Relaxed structures from a DFT study of As on N's site at the extrinsic stacking fault on (0001) in GaN (P63mc)

They can include metastable forms and reference structures, such as a clean host or a free molecule. Learned potentials proposed many of the starting structures, and made any amorphous part.

A guest at one site (AsGa132N131), relaxed in r2SCAN:
264
Lattice="9.551 -5.5143 0 0 11.0286 0 0 0 28.5262" pbc="T T T"
N 7.955 -2.755 1.929
N 3.184 -0.004 1.932
N 6.372 -0.003 1.923
N 9.547 0.002 1.929
N 1.589 2.758 1.933
N 4.779 2.758 1.932
N 7.964 2.76 1.929
N 3.184 5.518 1.923
N 6.373 5.516 1.929
N 9.548 5.512 1.923
N 1.593 8.266 1.929
N 4.776 8.266 1.929
Ga 6.368 -3.677 2.575
Ga 9.543 -3.681 2.559
Ga 4.784 -0.925 2.559
Ga 7.96 -0.919 2.575
Ga 3.184 1.838 2.563
Ga 6.377 1.833 2.559
Ga 1.592 4.605 2.559
Ga 4.777 4.605 2.559
Ga 7.96 4.595 2.575
Ga 0.001 7.352 2.575
Ga 3.184 7.352 2.575
Ga 1.584 10.104 2.559
N 6.368 -3.676 4.525
N 9.534 -3.684 4.503
N 4.792 -0.931 4.503
N 7.959 -0.919 4.527
N 3.184 1.838 4.518
N 6.386 1.83 4.503
N 1.59 4.615 4.503
N 4.778 4.615 4.503
N 7.961 4.596 4.527
N 0.001 7.352 4.524
N 3.184 7.351 4.527
N 1.576 10.098 4.503
Ga 3.184 -0.036 5.101
Ga 1.562 2.775 5.101
Ga 4.807 2.775 5.101
Ga 7.955 -2.756 5.168
Ga 0.003 0.001 5.169
Ga 6.366 0.001 5.169
Ga 9.548 0.003 5.168
Ga 7.964 2.759 5.168
Ga 3.184 5.512 5.169
Ga 6.372 5.517 5.168
Ga 1.592 8.267 5.168
Ga 4.777 8.267 5.168
N 3.184 -0.054 7.032
N 1.546 2.784 7.032
N 4.823 2.784 7.032
N 7.953 -2.751 7.119
N 0.013 0.008 7.128
N 6.355 0.008 7.128
N 9.543 0.003 7.119
N 7.967 2.764 7.119
N 3.184 5.5 7.128
N 6.377 5.517 7.119
N 1.595 8.263 7.119
N 4.774 8.263 7.119
Ga 3.184 1.838 7.45
Ga 6.368 -3.676 7.761
Ga 1.604 -0.927 7.764
Ga 4.765 -0.927 7.764
Ga 7.95 -0.913 7.766
Ga -0.001 1.852 7.764
Ga 6.369 1.852 7.764
Ga 1.58 4.59 7.764
Ga 4.789 4.59 7.764
Ga 7.969 4.601 7.766
Ga 3.184 7.342 7.766
Ga 0.001 7.353 7.761
N 6.368 -3.676 9.714
N 9.463 -3.66 9.725
N 4.807 -1.003 9.725
N 7.938 -0.906 9.721
As 3.184 1.839 9.717
N 6.457 1.854 9.725
N 7.982 4.608 9.721
N 1.534 4.665 9.725
N 4.834 4.665 9.725
N 3.184 7.327 9.721
N 0.001 7.353 9.714
N 1.561 10.025 9.725
Ga 7.903 -2.732 10.372
Ga 0.02 0.012 10.362
Ga 6.348 0.012 10.362
Ga 9.502 0.037 10.372
Ga 8.016 2.783 10.372
Ga 3.184 5.492 10.362
Ga 6.418 5.551 10.372
Ga 1.586 8.21 10.372
Ga 4.782 8.211 10.372
Ga 3.184 -0.276 10.483
Ga 1.353 2.896 10.483
Ga 5.016 2.896 10.483
N 7.944 -2.743 12.332
N 0.011 0.007 12.32
N 6.357 0.007 12.32
N 9.531 0.007 12.332
N 7.975 2.771 12.332
N 3.184 5.502 12.32
N 6.388 5.522 12.332
N 1.596 8.251 12.332
N 4.772 8.251 12.332
N 3.184 -0.06 12.414
N 1.54 2.788 12.414
N 4.828 2.788 12.413
Ga 7.973 -4.582 12.972
Ga 6.35 -1.833 12.972
Ga 9.506 -1.811 13.027
Ga 1.592 0.92 12.983
Ga 4.775 0.92 12.982
Ga 7.946 0.932 12.972
Ga 3.184 3.676 12.983
Ga 6.413 3.703 13.027
Ga 1.588 6.416 12.972
Ga 4.78 6.416 12.972
Ga 3.184 9.138 13.027
Ga 0.018 9.196 12.972
N 7.966 -4.59 14.926
N 6.36 -1.835 14.926
N 1.592 0.919 14.938
N 4.776 0.919 14.938
N 7.953 0.925 14.926
N 3.184 3.677 14.938
N 1.591 6.425 14.926
N 4.777 6.425 14.926
N 0.008 9.194 14.926
N 9.532 -1.827 14.964
N 6.386 3.687 14.964
N 3.184 9.169 14.964
Ga 6.367 -3.676 15.564
Ga 1.595 -0.919 15.578
Ga 4.772 -0.919 15.578
Ga 7.942 -0.909 15.583
Ga 0.002 1.841 15.578
Ga 3.184 1.838 15.575
Ga 6.366 1.841 15.578
Ga 1.59 4.593 15.578
Ga 4.778 4.593 15.578
Ga 7.976 4.605 15.583
Ga 3.184 7.333 15.583
Ga 0 7.353 15.564
N 6.367 -3.676 17.517
N 1.592 -0.92 17.528
N 4.775 -0.92 17.528
N 7.952 -0.915 17.53
N 0 1.838 17.528
N 3.184 1.838 17.526
N 6.367 1.838 17.528
N 1.591 4.595 17.528
N 4.776 4.595 17.528
N 7.966 4.599 17.53
N 3.184 7.344 17.53
N 0 7.352 17.517
Ga 7.957 -2.757 18.164
Ga 0.004 0.002 18.171
Ga 3.184 0 18.167
Ga 6.363 0.002 18.171
Ga 9.549 0.001 18.164
Ga 1.592 2.757 18.167
Ga 4.775 2.757 18.167
Ga 7.961 2.758 18.164
Ga 3.184 5.509 18.171
Ga 6.369 5.515 18.164
Ga 1.592 8.269 18.164
Ga 4.775 8.269 18.164
N 7.959 -2.758 20.112
N 0.001 0 20.117
N 3.184 -0.001 20.115
N 6.366 0 20.117
N 1.592 2.756 20.115
N 4.775 2.756 20.115
N 7.96 2.757 20.112
N -0.001 5.514 20.112
N 3.184 5.512 20.117
N 6.368 5.514 20.112
N 1.592 8.27 20.112
N 4.776 8.27 20.112
Ga 6.367 -3.677 20.75
Ga 4.775 -0.921 20.752
Ga 7.959 -0.92 20.75
Ga 0 1.838 20.752
Ga 3.184 1.837 20.752
Ga 6.368 1.838 20.752
Ga 1.591 4.594 20.752
Ga 4.776 4.594 20.752
Ga 7.959 4.595 20.75
Ga 0 7.352 20.75
Ga 3.184 7.351 20.75
Ga 1.592 10.108 20.752
N 6.367 -3.677 22.698
N 1.592 -0.92 22.699
N 4.775 -0.92 22.699
N 7.959 -0.92 22.698
N 0 1.838 22.699
N 3.184 1.837 22.7
N 6.367 1.838 22.699
N 1.591 4.594 22.699
N 4.776 4.594 22.699
N 7.959 4.594 22.698
N 0 7.351 22.698
N 3.184 7.351 22.698
Ga 7.959 -2.758 23.336
Ga 0 -0.001 23.336
Ga 3.184 -0.001 23.337
Ga 6.367 -0.001 23.336
Ga 1.592 2.756 23.338
Ga 4.776 2.756 23.337
Ga 7.959 2.756 23.336
Ga 0 5.513 23.336
Ga 3.184 5.513 23.336
Ga 6.367 5.513 23.336
Ga 1.592 8.27 23.336
Ga 4.776 8.27 23.336
N 4.776 -2.758 25.283
N 7.959 -2.758 25.283
N 0 -0.001 25.284
N 3.184 -0.001 25.285
N 6.367 -0.001 25.284
N 1.592 2.756 25.286
N 4.775 2.756 25.285
N 7.959 2.756 25.283
N 0 5.513 25.283
N 3.184 5.513 25.284
N 6.367 5.513 25.283
N 1.592 8.271 25.283
Ga 6.368 -3.677 25.921
Ga 4.776 -0.92 25.922
Ga 7.96 -0.92 25.92
Ga 0 1.837 25.922
Ga 3.184 1.837 25.924
Ga 6.368 1.837 25.922
Ga 1.592 4.594 25.922
Ga 4.776 4.594 25.922
Ga 7.959 4.594 25.92
Ga 0 7.351 25.921
Ga 3.184 7.352 25.92
Ga 1.592 10.108 25.922
N 6.368 -3.677 27.868
N 4.776 -0.921 27.871
N 7.96 -0.92 27.867
N -0.001 1.838 27.871
N 3.184 1.837 27.873
N 6.369 1.838 27.871
N 1.591 4.595 27.871
N 4.777 4.595 27.871
N 7.959 4.594 27.867
N 0 7.352 27.868
N 3.184 7.352 27.867
N 1.592 10.108 27.871
Ga 7.957 -2.756 28.508
Ga 3.184 -0.002 28.509
Ga 6.37 -0.002 28.504
Ga 9.549 0 28.508
Ga 1.591 2.757 28.509
Ga 4.777 2.757 28.509
Ga 7.962 2.758 28.507
Ga 3.184 5.516 28.504
Ga 6.37 5.515 28.507
Ga 9.55 5.513 28.504
Ga 1.592 8.268 28.507
Ga 4.776 8.268 28.507

A guest at one site (AsGa132N131), relaxed in r2SCAN:
264
Lattice="9.551 -5.5143 0 0 11.0286 0 0 0 28.5262" pbc="T T T"
N 4.796 -2.769 1.95
N 7.926 -2.674 1.947
As 0.001 0 1.918
N 3.274 -0.013 1.947
N 6.368 0 1.933
N 4.756 2.746 1.95
N 7.904 2.686 1.947
N 1.626 2.841 1.947
N 0.001 5.537 1.95
N 3.184 5.514 1.933
N 6.279 5.502 1.947
N 1.648 8.201 1.947
Ga 6.387 -3.687 2.595
Ga 4.833 -0.939 2.596
Ga 7.95 -0.86 2.596
Ga 3.165 1.827 2.595
Ga 6.322 1.8 2.596
Ga 4.72 4.575 2.596
Ga 1.603 4.654 2.596
Ga 3.23 7.314 2.596
Ga 0.001 7.374 2.595
Ga 1.83 -1.056 2.697
Ga 0.001 2.112 2.697
Ga 7.722 4.458 2.697
N 6.375 -3.68 4.554
N 1.641 -0.947 4.623
N 4.788 -0.924 4.554
N 7.959 -0.906 4.554
N 3.178 1.834 4.554
N 6.358 1.83 4.554
N 0.001 1.894 4.623
N 1.594 4.608 4.554
N 4.764 4.59 4.554
N 7.912 4.567 4.623
N 3.195 7.345 4.554
N 0.001 7.36 4.554
Ga 4.781 -2.76 5.197
Ga 7.942 -2.737 5.226
Ga 0.001 0 5.154
Ga 3.211 0.006 5.226
Ga 6.368 0 5.206
Ga 7.952 2.731 5.226
Ga 1.611 2.777 5.226
Ga 4.772 2.754 5.197
Ga 0.001 5.519 5.197
Ga 3.184 5.514 5.206
Ga 6.341 5.52 5.226
Ga 1.601 8.245 5.226
N 4.775 -2.757 7.149
N 0.001 0 7.124
N 4.777 2.757 7.149
N 0.001 5.513 7.149
N 7.95 -2.751 7.168
N 3.194 0.005 7.168
N 6.368 0 7.155
N 7.959 2.745 7.168
N 1.602 2.763 7.168
N 3.184 5.514 7.155
N 6.358 5.519 7.168
N 1.593 8.26 7.168
Ga 6.362 -3.673 7.803
Ga 1.59 -0.918 7.779
Ga 4.78 -0.922 7.799
Ga 7.96 -0.915 7.799
Ga 0.001 1.835 7.779
Ga 3.19 1.841 7.803
Ga 6.364 1.836 7.799
Ga 1.592 4.6 7.799
Ga 4.772 4.592 7.799
Ga 7.962 4.596 7.779
Ga 0.001 7.346 7.803
Ga 3.189 7.35 7.799
N 6.367 -3.676 9.748
N 1.592 -0.919 9.732
N 4.778 -0.921 9.745
N 7.961 -0.917 9.745
N 0.001 1.837 9.732
N 3.186 1.838 9.748
N 6.365 1.837 9.745
N 1.592 4.597 9.745
N 4.774 4.593 9.745
N 7.961 4.595 9.732
N 0.001 7.351 9.748
N 3.187 7.351 9.745
Ga 4.777 -2.758 10.384
Ga 7.962 -2.758 10.375
Ga 0.001 0 10.371
Ga 3.183 -0.002 10.375
Ga 6.368 0 10.382
Ga 1.59 2.756 10.375
Ga 4.776 2.756 10.384
Ga 7.959 2.759 10.375
Ga 0.001 5.515 10.384
Ga 3.184 5.514 10.382
Ga 6.369 5.512 10.375
Ga 1.593 8.273 10.375
N 4.776 -2.758 12.332
N 7.961 -2.758 12.326
N 0.001 0 12.323
N 3.184 -0.001 12.326
N 6.368 0 12.331
N 1.591 2.757 12.326
N 4.776 2.757 12.332
N 7.959 2.758 12.326
N 0.001 5.514 12.332
N 3.184 5.514 12.331
N 6.369 5.513 12.326
N 1.593 8.272 12.326
Ga 7.96 -4.596 12.964
Ga 3.184 -1.838 12.967
Ga 6.369 -1.839 12.967
Ga 1.592 0.918 12.964
Ga 4.775 0.918 12.967
Ga 7.96 0.92 12.967
Ga 0.001 3.675 12.967
Ga 3.183 3.675 12.967
Ga 6.368 3.676 12.967
Ga 1.593 6.434 12.967
Ga 4.777 6.432 12.967
Ga 0.001 9.191 12.964
N 7.96 -4.596 14.915
N 3.184 -1.838 14.917
N 6.368 -1.839 14.917
N 1.592 0.918 14.915
N 4.775 0.918 14.917
N 7.96 0.919 14.917
N 0.001 3.675 14.917
N 3.184 3.675 14.917
N 6.368 3.676 14.917
N 1.592 6.434 14.917
N 4.777 6.433 14.917
N 0.001 9.191 14.915
Ga 6.369 -3.677 15.555
Ga 1.592 -0.919 15.555
Ga 4.776 -0.92 15.554
Ga 7.96 -0.919 15.554
Ga 0 1.837 15.555
Ga 3.183 1.837 15.555
Ga 6.368 1.838 15.554
Ga 1.592 4.595 15.554
Ga 4.776 4.595 15.554
Ga 7.96 4.595 15.555
Ga 0 7.353 15.555
Ga 3.184 7.352 15.554
N 6.368 -3.677 17.504
N 1.592 -0.919 17.505
N 4.776 -0.919 17.504
N 7.96 -0.92 17.504
N 0 1.837 17.505
N 3.184 1.837 17.504
N 6.368 1.838 17.504
N 1.592 4.595 17.504
N 4.776 4.595 17.504
N 7.96 4.595 17.505
N 0 7.353 17.504
N 3.184 7.352 17.504
Ga 4.776 -2.757 18.143
Ga 7.96 -2.757 18.145
Ga 0 0 18.146
Ga 3.184 -0.001 18.145
Ga 6.368 0 18.143
Ga 1.592 2.757 18.145
Ga 4.776 2.757 18.143
Ga 7.959 2.757 18.145
Ga 0 5.514 18.143
Ga 3.184 5.514 18.143
Ga 6.368 5.513 18.145
Ga 1.593 8.271 18.145
N 4.775 -2.757 20.089
N 7.96 -2.756 20.093
N 0 0 20.095
N 3.185 -0.001 20.093
N 6.368 0 20.09
N 1.592 2.758 20.093
N 4.777 2.757 20.089
N 7.959 2.756 20.093
N 0.001 5.513 20.089
N 3.184 5.514 20.09
N 6.367 5.513 20.093
N 1.593 8.271 20.093
Ga 6.366 -3.676 20.726
Ga 1.593 -0.92 20.731
Ga 4.778 -0.921 20.73
Ga 7.96 -0.917 20.73
Ga 0.001 1.839 20.731
Ga 3.186 1.839 20.726
Ga 6.365 1.837 20.73
Ga 1.592 4.598 20.73
Ga 4.774 4.593 20.73
Ga 7.959 4.594 20.731
Ga 0.001 7.35 20.726
Ga 3.187 7.351 20.73
N 6.364 -3.674 22.671
N 1.596 -0.921 22.681
N 4.781 -0.922 22.677
N 7.96 -0.914 22.677
N 0.001 1.841 22.681
N 3.188 1.84 22.671
N 6.363 1.835 22.677
N 1.592 4.601 22.677
N 4.771 4.592 22.677
N 7.957 4.593 22.681
N 0.001 7.347 22.671
N 3.189 7.349 22.677
Ga 4.776 -2.757 23.324
Ga 7.951 -2.752 23.307
Ga 0.001 0 23.311
Ga 3.194 0.004 23.307
Ga 6.368 0 23.324
Ga 7.959 2.746 23.307
Ga 1.601 2.763 23.307
Ga 4.776 2.757 23.324
Ga 0.001 5.514 23.324
Ga 3.184 5.514 23.324
Ga 6.358 5.519 23.307
Ga 1.593 8.261 23.307
N 4.777 -2.758 25.275
N 7.943 -2.745 25.25
N 0.001 0 25.267
N 3.204 0.008 25.25
N 6.368 0 25.274
N 7.958 2.736 25.25
N 1.609 2.769 25.25
N 4.775 2.756 25.275
N 0.001 5.515 25.275
N 3.184 5.514 25.274
N 6.349 5.523 25.25
N 1.595 8.25 25.25
Ga 1.625 -0.938 25.847
Ga 0.001 1.876 25.847
Ga 7.927 4.576 25.847
Ga 6.37 -3.677 25.917
Ga 4.781 -0.921 25.917
Ga 7.959 -0.915 25.917
Ga 3.183 1.837 25.917
Ga 6.364 1.835 25.917
Ga 1.593 4.6 25.917
Ga 4.772 4.593 25.917
Ga 3.188 7.349 25.917
Ga 0.001 7.354 25.917
N 1.641 -0.947 27.777
N 0.001 1.894 27.777
N 7.911 4.567 27.777
N 6.38 -3.683 27.876
N 4.783 -0.926 27.868
N 7.963 -0.91 27.868
N 3.173 1.831 27.876
N 6.359 1.836 27.868
N 1.59 4.604 27.868
N 4.77 4.588 27.868
N 0.001 7.366 27.876
N 3.194 7.35 27.868
Ga 0.001 0 28.182
Ga 4.785 -2.763 28.518
Ga 7.97 -2.75 28.512
Ga 3.186 -0.012 28.513
Ga 6.368 0 28.509
Ga 1.583 2.764 28.513
Ga 4.767 2.752 28.518
Ga 7.949 2.762 28.512
Ga 0.001 5.525 28.518
Ga 3.184 5.514 28.509
Ga 6.367 5.502 28.513
Ga 1.604 8.276 28.512

A guest at one site (AsGa132N131), relaxed in r2SCAN:
264
Lattice="9.551 -5.5143 0 0 11.0286 0 0 0 28.5262" pbc="T T T"
Ga 7.903 -2.738 0.004
Ga 0.019 0.01 0.002
Ga 6.348 0.01 0.002
Ga 9.505 0.038 0.004
Ga 8.015 2.776 0.004
Ga 3.184 5.491 0.002
Ga 6.413 5.552 0.004
Ga 1.581 8.212 0.004
Ga 4.786 8.211 0.004
Ga 3.184 -0.276 0.104
Ga 1.354 2.893 0.104
Ga 5.013 2.893 0.104
N 7.948 -2.753 1.961
N 3.184 -0.057 2.031
N 0.007 0.003 1.961
N 6.361 0.003 1.961
N 9.541 0.007 1.961
N 1.544 2.784 2.031
N 4.824 2.784 2.031
N 7.971 2.761 1.961
N 3.184 5.506 1.961
N 6.378 5.521 1.961
N 1.591 8.258 1.961
N 4.777 8.258 1.961
Ga 6.368 -3.677 2.614
Ga 9.525 -3.683 2.634
Ga 4.794 -0.94 2.634
Ga 7.955 -0.917 2.605
Ga 3.184 1.837 2.562
Ga 6.394 1.831 2.634
Ga 1.584 4.62 2.634
Ga 4.784 4.62 2.634
Ga 7.964 4.597 2.605
Ga 3.184 7.347 2.605
Ga 0 7.352 2.614
Ga 1.574 10.089 2.634
N 3.184 1.838 4.532
N 6.368 -3.677 4.562
N 9.541 -3.682 4.575
N 4.786 -0.925 4.576
N 7.961 -0.92 4.557
N 6.378 1.833 4.576
N 1.592 4.606 4.575
N 4.776 4.606 4.575
N 7.959 4.594 4.557
N 0 7.352 4.562
N 3.184 7.353 4.557
N 1.583 10.103 4.575
Ga 7.956 -2.755 5.206
Ga 3.184 0.002 5.186
Ga 6.373 -0.004 5.211
Ga 9.547 0.002 5.206
Ga 1.595 2.756 5.187
Ga 4.774 2.756 5.187
Ga 7.964 2.76 5.206
Ga 3.184 5.521 5.211
Ga 6.372 5.516 5.206
Ga 9.546 5.511 5.211
Ga 1.593 8.266 5.206
Ga 4.775 8.266 5.206
N 3.184 0.001 7.14
N 1.593 2.757 7.14
N 4.775 2.757 7.14
N 9.55 -5.515 7.155
N 7.958 -2.755 7.153
N 6.369 0 7.155
N 9.549 0.001 7.153
N 7.961 2.759 7.153
N 3.184 5.516 7.155
N 6.37 5.515 7.153
N 1.593 8.269 7.153
N 4.775 8.269 7.153
Ga 6.368 -3.676 7.791
Ga 1.594 -0.918 7.785
Ga 4.774 -0.918 7.785
Ga 7.959 -0.918 7.793
Ga 0.002 1.84 7.785
Ga 3.184 1.838 7.781
Ga 6.366 1.84 7.785
Ga 1.591 4.594 7.785
Ga 4.776 4.594 7.785
Ga 7.96 4.596 7.793
Ga 0 7.353 7.791
Ga 3.184 7.352 7.793
N 6.368 -3.675 9.738
N 1.593 -0.918 9.734
N 4.775 -0.918 9.734
N 7.959 -0.918 9.739
N 0.001 1.84 9.734
N 3.184 1.839 9.731
N 6.367 1.84 9.734
N 1.592 4.595 9.734
N 4.776 4.595 9.734
N 7.959 4.596 9.739
N 0 7.353 9.738
N 3.184 7.353 9.739
Ga 4.776 -2.755 10.372
Ga 7.96 -2.757 10.372
Ga 0.001 0.002 10.37
Ga 3.184 0.002 10.37
Ga 6.366 0.002 10.37
Ga 1.593 2.758 10.37
Ga 4.775 2.758 10.37
Ga 7.959 2.758 10.372
Ga 0.001 5.515 10.372
Ga 3.184 5.514 10.37
Ga 6.367 5.515 10.372
Ga 1.592 8.273 10.372
N 4.775 -2.756 12.322
N 7.959 -2.756 12.322
N 0.001 0.001 12.321
N 3.184 0.002 12.32
N 6.367 0.001 12.321
N 1.592 2.758 12.32
N 4.775 2.758 12.32
N 7.959 2.758 12.322
N 0 5.515 12.322
N 3.184 5.515 12.321
N 6.367 5.515 12.322
N 1.592 8.273 12.322
Ga 7.959 -4.594 12.959
Ga 3.184 -1.836 12.959
Ga 6.367 -1.837 12.959
Ga 1.592 0.92 12.96
Ga 4.775 0.92 12.96
Ga 7.959 0.92 12.959
Ga 0.001 3.677 12.959
Ga 3.184 3.677 12.96
Ga 6.367 3.677 12.959
Ga 1.592 6.434 12.959
Ga 4.775 6.434 12.959
Ga 0 9.192 12.959
N 7.959 -4.594 14.909
N 3.183 -1.836 14.909
N 6.367 -1.837 14.909
N 1.592 0.92 14.91
N 4.775 0.92 14.911
N 7.959 0.92 14.909
N 0 3.677 14.909
N 3.183 3.677 14.91
N 6.367 3.677 14.909
N 1.592 6.434 14.909
N 4.775 6.434 14.909
N 0 9.192 14.909
Ga 6.367 -3.675 15.547
Ga 1.592 -0.918 15.548
Ga 4.775 -0.918 15.548
Ga 7.959 -0.918 15.546
Ga 0 1.839 15.548
Ga 3.183 1.839 15.55
Ga 6.367 1.839 15.548
Ga 1.591 4.596 15.548
Ga 4.776 4.596 15.548
Ga 7.959 4.596 15.546
Ga 0 7.353 15.547
Ga 3.183 7.354 15.546
N 6.367 -3.676 17.496
N 9.55 -3.675 17.498
N 1.592 -0.92 17.498
N 4.775 -0.92 17.498
N 7.959 -0.919 17.494
N 3.183 1.839 17.5
N 6.368 1.84 17.498
N 1.59 4.596 17.498
N 4.776 4.596 17.498
N 7.958 4.596 17.494
N 0 7.353 17.496
N 3.183 7.354 17.494
Ga 7.956 -2.755 18.137
Ga 3.183 -0.001 18.139
Ga 6.369 0 18.134
Ga 9.548 0.002 18.137
Ga 1.59 2.758 18.139
Ga 4.776 2.758 18.139
Ga 7.961 2.759 18.137
Ga 3.183 5.517 18.134
Ga 6.369 5.516 18.137
Ga 9.549 5.514 18.134
Ga 1.591 8.269 18.137
Ga 4.775 8.269 18.137
N 7.954 -2.754 20.085
N 3.183 -0.004 20.089
N 6.371 -0.002 20.079
N 9.546 0.003 20.085
N 1.588 2.759 20.089
N 4.778 2.759 20.089
N 7.964 2.76 20.085
N 3.183 5.519 20.079
N 6.372 5.517 20.085
N 9.546 5.512 20.079
N 1.591 8.266 20.085
N 4.775 8.266 20.085
Ga 6.367 -3.676 20.731
Ga 9.541 -3.681 20.714
Ga 4.784 -0.925 20.714
Ga 7.959 -0.919 20.731
Ga 3.183 1.838 20.719
Ga 6.376 1.834 20.714
Ga 1.591 4.606 20.714
Ga 4.776 4.606 20.714
Ga 7.959 4.595 20.731
Ga 0 7.353 20.731
Ga 3.183 7.352 20.731
Ga 1.583 10.104 20.714
N 6.367 -3.677 22.681
N 9.531 -3.685 22.658
N 4.792 -0.932 22.658
N 7.958 -0.919 22.682
N 3.183 1.838 22.675
N 6.386 1.829 22.658
N 1.589 4.616 22.658
N 4.777 4.616 22.658
N 7.96 4.595 22.682
N 0 7.352 22.681
N 3.183 7.351 22.682
N 1.574 10.097 22.658
Ga 7.954 -2.756 23.324
Ga 0.001 0 23.325
Ga 3.183 -0.039 23.254
Ga 6.365 0 23.325
Ga 9.547 0.002 23.324
Ga 1.558 2.776 23.254
Ga 4.808 2.776 23.254
Ga 7.963 2.759 23.324
Ga 3.183 5.512 23.325
Ga 6.371 5.517 23.324
Ga 1.591 8.266 23.324
Ga 4.776 8.266 23.324
N 3.183 -0.057 25.184
N 1.543 2.784 25.184
N 4.824 2.784 25.184
N 7.952 -2.751 25.275
N 0.011 0.006 25.284
N 6.356 0.006 25.284
N 9.542 0.001 25.275
N 7.965 2.763 25.275
N 3.183 5.5 25.284
N 6.376 5.516 25.275
N 1.594 8.261 25.275
N 4.773 8.261 25.275
Ga 3.183 1.837 25.589
Ga 9.549 -3.665 25.92
Ga 4.765 -0.927 25.92
Ga 7.95 -0.915 25.925
Ga 6.368 1.849 25.92
Ga 1.58 4.589 25.92
Ga 4.786 4.589 25.92
Ga 7.968 4.6 25.925
Ga 3.183 7.341 25.925
Ga 0 7.351 25.916
Ga 6.367 7.351 25.916
Ga 1.601 10.101 25.92
N 9.462 -3.665 27.88
N 4.809 -1.004 27.88
N 7.939 -0.909 27.883
As 3.184 1.837 27.852
N 6.457 1.849 27.881
N 7.979 4.606 27.883
N 1.536 4.665 27.88
N 4.831 4.665 27.88
N 3.184 7.328 27.883
N 0 7.351 27.867
N 6.367 7.351 27.867
N 1.558 10.025 27.88
